Relaxed crystal structures

Mg2SbN3 (Cmc21), relaxed in HSEsol:
{"group": "Cmc2_1", "cell": {"a": 10.206, "b": 5.861, "c": 5.299}, "sites": [["Mg", "8b", 0.1703, 0.1621, 0], ["Sb", "4a", 0, 0.325, 0.4954], ["N", "4a", 0, 0.3486, 0.8759], ["N", "8b", 0.1599, 0.1753, 0.3914]]}

MgSbF5 (P21/c), relaxed in HSE06:
{"group": "P2_1/c", "cell": {"a": 5.58, "b": 10.093, "c": 8.109, "beta": 119.98}, "sites": [["Mg", "4e", 0.0319, 0.0269, 0.3159], ["Sb", "4e", 0.443, 0.719, 0.6671], ["F", "4e", 0.1399, 0.6013, 0.0345], ["F", "4e", 0.1993, 0.671, 0.3951], ["F", "4e", 0.2153, 0.5626, 0.6947], ["F", "4e", 0.3073, 0.0794, 0.8384], ["F", "4e", 0.331, 0.1602, 0.4339]]}

MgSbF5 (Pnma), relaxed in HSE06:
{"group": "Pnma", "cell": {"a": 7.656, "b": 8.024, "c": 6.847}, "sites": [["Mg", "4c", 0.1328, 0.25, 0.2418], ["Sb", "4c", 0.3707, 0.25, 0.7627], ["F", "4c", 0.385, 0.25, 0.1899], ["F", "4c", 0.1941, 0.25, 0.5464], ["F", "4c", 0.5614, 0.25, 0.5625], ["F", "8d", 0.3672, 0.5049, 0.711]]}

Mg2ScSbO6 (R3), relaxed in HSE06:
{"group": "R3", "cell": {"a": 5.199, "c": 14.012}, "sites": [["Mg", "3a", 0, 0, 0], ["Mg", "3a", 0, 0, 0.4953], ["Sc", "3a", 0, 0, 0.2099], ["Sb", "3a", 0, 0, 0.7027], ["O", "9b", -0.0055, 0.7033, 0.6091], ["O", "9b", 0.0345, 0.3452, 0.771]]}

Mg2GaSbN4 (Pmn21), relaxed in HSE06:
{"group": "Pmn2_1", "cell": {"a": 6.543, "b": 5.866, "c": 5.328}, "sites": [["Mg", "4b", 0.2496, 0.1658, 0], ["Ga", "2a", 0, 0.338, 0.495], ["Sb", "2a", 0, 0.6579, 0.9946], ["N", "2a", 0, 0.3448, 0.1292], ["N", "2a", 0, 0.65, 0.6223], ["N", "4b", 0.2491, 0.1764, 0.6053]]}

Mg2GaSbN4 (Pc), relaxed in HSE06:
{"group": "Pn", "cell": {"a": 6.738, "b": 5.718, "c": 5.326, "beta": 90.02}, "sites": [["Mg", "2a", 0.625, 0.837, 0], ["Mg", "2a", 0.8768, 0.3308, 0.0003], ["Ga", "2a", 0.1266, 0.8283, 0.0048], ["Sb", "2a", 0.375, 0.3287, 0.0054], ["N", "2a", 0.1163, 0.8209, 0.3711], ["N", "2a", 0.387, 0.3201, 0.3782], ["N", "2a", 0.6356, 0.8458, 0.3948], ["N", "2a", 0.8647, 0.3403, 0.3952]]}

Na3Mg2SbO6 (C2/m), relaxed in HSE06:
{"group": "C2/m", "cell": {"a": 5.324, "b": 9.213, "c": 5.671, "beta": 108.32}, "sites": [["Na", "2a", 0, 0, 0], ["Na", "4g", 0, 0.3284, 0], ["Mg", "4h", 0, 0.1663, 0.5], ["Sb", "2d", 0, 0.5, 0.5], ["O", "4i", 0.252, 0, 0.7011], ["O", "8j", 0.2253, 0.342, 0.7025]]}
